Relaxed structures from a DFT study of the etch step (*O)2Si(OH)2 + H2O(g) → (*O)Si(OH)3 + *OH (H2O breaking the Si-O back bond, with a neighbouring group of the surface as the proton's relay; once the site has reacted with 1 H2O) on amorphous SiO2 with 4.1 OH per nm²

They can include metastable forms, forms that only their symmetry keeps from distorting, and reference structures, such as a clean host or a free molecule. Many lattices were held, and may come from another functional. Learned potentials proposed many of the starting structures, and made any amorphous part.

A slab (16 H, 62 O and 29 Si atoms), relaxed in r2SCAN+rVV10 with the first 34 atoms held:
107
Lattice="12.0481 0 0 -0.1842 12.0409 0 0 0 25" pbc="T T F"
H 6.495 8.504 6
H 1.397 2.37 6.221
H 5.891 4.253 6.189
H 11.44 11.547 6.235
O 0.269 11.591 6.618
O 0.771 2.226 6.933
O 8.161 3.645 7.092
H 10.633 4.226 7.212
Si 6.606 3.958 7.436
Si 6.571 8.685 7.449
Si 0.771 0.764 7.654
O 7.192 10.182 7.744
H 2.94 4.14 7.884
Si 9.444 3.98 8.027
O 5.941 2.668 8.148
O 7.549 7.546 8.092
O 5.076 8.57 8.086
O 2.237 0.405 8.21
O 6.488 5.182 8.481
O 9.145 0.083 8.704
O 11.695 0.874 8.784
O 9.067 5.368 8.81
O 3.884 10.753 8.875
O 9.703 2.679 8.951
Si 7.654 6.183 8.968
Si 7.948 10.878 9.001
Si 3.326 0.06 9.347
Si 10.2 1.178 9.301
Si 4.285 9.267 9.312
O 8.806 9.659 9.647
O 2.968 8.441 9.835
O 6.863 11.426 10.101
O 5.329 9.28 10.562
O 2.308 11.819 10.685
Si 2.967 4.263 9.353
O 2.982 5.863 9.489
Si 5.352 2.509 9.636
O 4.479 1.149 9.66
O 4.34 3.706 10.01
O 1.744 3.561 10.187
O 7.378 6.451 10.547
O 6.65 2.625 10.583
Si 2.869 7.018 10.584
O 10.26 1.01 10.902
Si 9.27 9.547 11.203
O 1.455 6.78 11.341
O 10.829 9.885 11.378
O 4.173 7.029 11.563
Si 1.311 3.229 11.728
Si 7.144 11.567 11.719
O 11.754 3.024 11.78
O 8.993 8.072 11.792
Si 7.557 2.586 11.92
O 9.097 3.129 11.855
Si 4.98 8.411 11.914
Si 10.407 2.162 12.038
Si 7.684 7.142 11.974
O 8.406 10.621 12.047
Si 2.065 0.262 12.159
O 7.693 1.014 12.222
O 2.073 1.888 12.26
O 0.375 11.77 12.32
O 6.425 8.026 12.501
O 1.707 4.514 12.664
Si 11.654 10.395 12.668
Si 1.224 6.066 12.781
O 5.957 11.167 12.754
O 3.99 9.23 12.882
O 6.814 3.47 13.061
O 0.621 9.197 13.051
H 7.235 4.343 13.181
O 7.963 6.073 13.166
O 11.748 6.125 13.347
O 2.807 11.598 13.287
O 10.432 1.458 13.482
O 2.052 7.027 13.82
O 10.678 10.818 13.892
Si 3.437 10.271 13.987
Si 1.297 8.406 14.304
Si 6.06 11.3 14.396
Si 10.711 0.268 14.549
H 5.741 3.369 14.558
O 6.388 0.804 14.824
Si 8.205 6.411 14.777
Si 11.321 6.528 14.89
O 9.753 6.816 14.948
O 2.358 9.465 14.914
O 4.646 10.729 14.947
O 7.261 10.389 14.988
H 7.307 8.502 15.147
H 8.075 10.888 15.23
O 0.04 0.712 15.297
O 7.222 7.548 15.324
O 0.111 7.889 15.285
O 5.67 3.256 15.524
O 9.451 0.099 15.554
O 7.913 5.021 15.571
H 6.986 4.774 15.733
H 9.031 0.931 15.883
O 11.621 5.325 15.928
Si 6.477 1.921 15.999
H 0.289 0.216 16.081
H 8.343 3.17 16.056
H 0.479 5.1 16.15
O 8.059 2.261 16.252
H 5.058 0.943 17.427
O 5.921 1.362 17.41

A slab (16 H, 62 O and 29 Si atoms), relaxed in r2SCAN+rVV10 with the first 34 atoms held:
107
Lattice="12.0481 0 0 -0.1842 12.0409 0 0 0 25" pbc="T T F"
H 6.495 8.504 6
H 1.397 2.37 6.221
H 5.891 4.253 6.189
H 11.44 11.547 6.236
O 0.269 11.59 6.618
O 0.771 2.226 6.933
O 8.161 3.645 7.092
H 10.634 4.226 7.212
Si 6.606 3.958 7.436
Si 6.571 8.685 7.449
Si 0.771 0.764 7.654
O 7.192 10.182 7.744
H 2.94 4.14 7.884
Si 9.444 3.98 8.027
O 5.941 2.668 8.148
O 7.549 7.546 8.092
O 5.076 8.57 8.086
O 2.237 0.405 8.21
O 6.488 5.182 8.481
O 9.145 0.083 8.704
O 11.695 0.874 8.784
O 9.067 5.368 8.81
O 3.884 10.753 8.875
O 9.703 2.679 8.951
Si 7.654 6.183 8.968
Si 7.948 10.878 9
Si 3.326 0.06 9.346
Si 10.2 1.178 9.301
Si 4.285 9.267 9.312
O 8.806 9.659 9.647
O 2.968 8.441 9.835
O 6.863 11.426 10.101
O 5.329 9.28 10.562
O 2.308 11.819 10.685
Si 2.949 4.261 9.355
O 2.959 5.859 9.493
Si 5.35 2.515 9.637
O 4.481 1.148 9.664
O 4.317 3.696 10.016
O 1.719 3.566 10.195
O 7.366 6.471 10.526
O 6.65 2.664 10.573
Si 2.866 7.019 10.585
O 10.242 1.022 10.904
Si 9.288 9.558 11.196
O 1.455 6.788 11.356
O 10.848 9.885 11.392
O 4.169 7.026 11.559
Si 1.273 3.236 11.732
Si 7.156 11.56 11.719
O 11.721 3.021 11.799
O 8.99 8.091 11.781
Si 7.5 2.595 11.948
O 9.045 3.123 11.907
Si 4.997 8.393 11.913
Si 7.709 7.119 11.955
O 8.454 10.655 12.039
Si 10.362 2.163 12.057
Si 2.071 0.26 12.162
O 7.631 1.013 12.22
O 2.073 1.902 12.273
O 0.377 11.784 12.324
O 6.426 7.953 12.514
O 1.675 4.515 12.681
Si 11.647 10.418 12.692
Si 1.23 6.083 12.799
O 6.033 11.058 12.782
O 4.025 9.218 12.902
O 6.696 3.41 13.061
O 8.092 6.008 13.052
O 0.616 9.222 13.091
O 2.825 11.592 13.275
O 11.751 6.159 13.369
O 10.404 1.453 13.494
H 3.664 2.452 13.531
O 2.059 7.046 13.832
O 10.668 10.859 13.909
O 4.478 2.249 14.003
Si 3.477 10.286 13.989
Si 5.624 3.351 14.282
Si 1.325 8.433 14.323
Si 6.206 10.967 14.421
O 4.994 4.81 14.543
Si 10.772 0.318 14.597
Si 8.359 6.14 14.647
H 5.549 5.553 14.827
O 7.117 9.671 14.838
Si 11.27 6.638 14.866
O 9.709 7.032 14.861
O 2.398 9.481 14.923
H 8.069 9.82 14.881
O 4.695 10.73 14.949
O 7.112 0.193 15.104
O 0.186 0.735 15.183
H 6.906 7.76 15.183
H 6.734 1.096 15.256
O 8.559 4.659 15.298
O 0.141 7.913 15.32
O 7.072 6.816 15.365
H 8.745 0.249 15.59
O 6.439 2.718 15.565
H 7.267 3.202 15.728
H 9.429 4.515 15.698
O 9.704 0.276 15.794
O 11.357 5.391 15.916
H 0.436 0.372 16.035
H 0.151 4.957 16.078
